Relaxed structures: As8Se3

In As8Se3, one Se atom in 12 (6-fold site) was replaced by P or S. All runs used one cell of 44 atoms, in which the atoms and the lattice relaxed.

As8Se3 (R-3m), relaxed in r2SCAN+D3(BJ):
{"group": "R-3m", "cell": {"a": 3.745, "c": 61.061}, "sites": [["As", "6c", 0, 0, 0.0973], ["As", "6c", 0, 0, 0.1771], ["As", "6c", 0, 0, 0.3619], ["As", "6c", 0, 0, 0.4518], ["Se", "3a", 0, 0, 0], ["Se", "6c", 0, 0, 0.2808]]}

P substituting for Se (6-fold site) in As8Se3 (R-3m), 1 in 12, relaxed in r2SCAN+D3(BJ):
44
Lattice="7.4844 0.0185 0.0076 -3.7262 6.4542 -0.0006 3.7576 -2.135 20.4049" pbc="T T T"
Se -1.804 3.258 0.127
As 2.046 5.481 1.222
As 3.958 2.281 1.803
As 0.068 2.215 1.979
As -1.774 5.404 1.987
Se 5.667 1.096 3.186
Se 3.785 4.355 3.188
Se 0.046 4.326 3.297
Se 1.894 1.091 3.389
As 3.69 -0.026 5.939
As 7.423 -0.021 5.933
As 1.826 3.203 5.939
As 5.561 3.207 5.904
As -0.057 2.121 7.21
As 3.697 2.131 7.225
As -1.915 5.338 7.21
As 1.828 5.355 7.238
As 1.819 1.046 9.556
As 5.56 1.054 9.566
As -0.044 4.273 9.564
As 3.696 4.283 9.566
As 3.686 -0.022 10.844
As 7.432 -0.016 10.848
As 1.828 3.198 10.844
As 5.564 3.208 10.847
As 5.575 -1.088 13.2
As 9.306 -1.087 13.191
As 3.71 2.138 13.162
As 7.441 2.143 13.191
As 1.837 1.057 14.453
As 5.573 1.067 14.493
As -0.03 4.282 14.478
As 3.714 4.287 14.492
Se 7.528 0.04 16.94
Se 3.772 0.033 17.136
Se 1.917 3.246 17.133
Se 5.72 3.299 17.259
As 5.798 -0.959 18.205
As 3.945 2.27 18.672
As 9.59 -1.053 18.827
As 7.612 2.379 18.819
Se 7.545 -2.106 20.343
Se 5.678 1.126 20.34
P 0.035 4.32 20.264

P substituting for Se (6-fold site) in As8Se3 (R-3m), 1 in 12, relaxed in rVV10:
44
Lattice="7.6895 0.0155 -0.0018 -3.8314 6.636 0.0001 3.8358 -2.2091 20.627" pbc="T T T"
Se -1.885 3.333 0.098
As 2.083 5.623 1.298
As 4 2.306 1.754
As 0.029 2.252 2.055
As -1.865 5.531 2.056
Se 5.794 1.106 3.248
Se 3.857 4.46 3.248
Se 1.95 1.123 3.426
Se 0.032 4.439 3.377
As 3.8 -0.02 5.903
As 7.64 -0.016 5.885
As 1.884 3.297 5.903
As 5.724 3.303 5.852
As -0.05 2.188 7.2
As 3.812 2.198 7.207
As -1.959 5.495 7.2
As 1.891 5.513 7.215
As 1.882 1.084 9.65
As 5.725 1.09 9.655
As -0.034 4.402 9.661
As 3.809 4.409 9.655
As 3.801 -0.014 10.963
As 7.649 -0.01 10.959
As 1.891 3.296 10.963
As 5.73 3.306 10.961
As 5.743 -1.111 13.417
As 9.573 -1.112 13.408
As 3.826 2.207 13.404
As 7.657 2.207 13.408
As 1.9 1.095 14.706
As 5.747 1.099 14.747
As -0.018 4.412 14.719
As 3.827 4.424 14.747
Se 7.707 0.023 17.172
Se 3.831 0.011 17.271
Se 1.927 3.308 17.272
Se 5.829 3.363 17.371
As 5.92 -1.009 18.432
As 3.946 2.275 18.667
As 9.755 -1.142 19.07
As 7.722 2.381 19.068
P 7.646 4.412 20.523
Se 7.707 -2.183 20.567
Se 5.796 1.127 20.567

S substituting for Se (6-fold site) in As8Se3 (R-3m), 1 in 12, relaxed in r2SCAN+D3(BJ):
{"group": "R-3m", "cell": {"a": 7.474, "c": 61.118}, "sites": [["As", "6c", 0, 0, 0.0972], ["As", "6c", 0, 0, 0.1771], ["As", "6c", 0, 0, 0.3622], ["As", "6c", 0, 0, 0.4515], ["As", "18h", 0, 0.5, 0.8229], ["As", "18h", 0.0001, 0.5001, 0.4516], ["As", "18h", 0.0003, 0.5001, 0.9029], ["As", "18h", 0.0035, 0.5017, 0.6388], ["S", "3a", 0, 0, 0], ["Se", "6c", 0, 0, 0.2822], ["Se", "9e", 0, 0.5, 0], ["Se", "18h", 0.0011, 0.5006, 0.719]]}

S substituting for Se (6-fold site) in As8Se3 (R-3m), 1 in 12, relaxed in rVV10:
{"group": "R-3m", "cell": {"a": 7.694, "c": 61.351}, "sites": [["As", "6c", 0, 0, 0.0951], ["As", "6c", 0, 0, 0.1773], ["As", "6c", 0, 0, 0.3628], ["As", "6c", 0, 0, 0.4498], ["As", "18h", 0, 0.5, 0.8227], ["As", "18h", 0.0002, 0.5001, 0.905], ["As", "18h", 0.0002, 0.5001, 0.4498], ["As", "18h", 0.0034, 0.5017, 0.6382], ["S", "3a", 0, 0, 0], ["Se", "6c", 0, 0, 0.2812], ["Se", "9e", 0, 0.5, 0], ["Se", "18h", 0.0012, 0.5006, 0.7198]]}
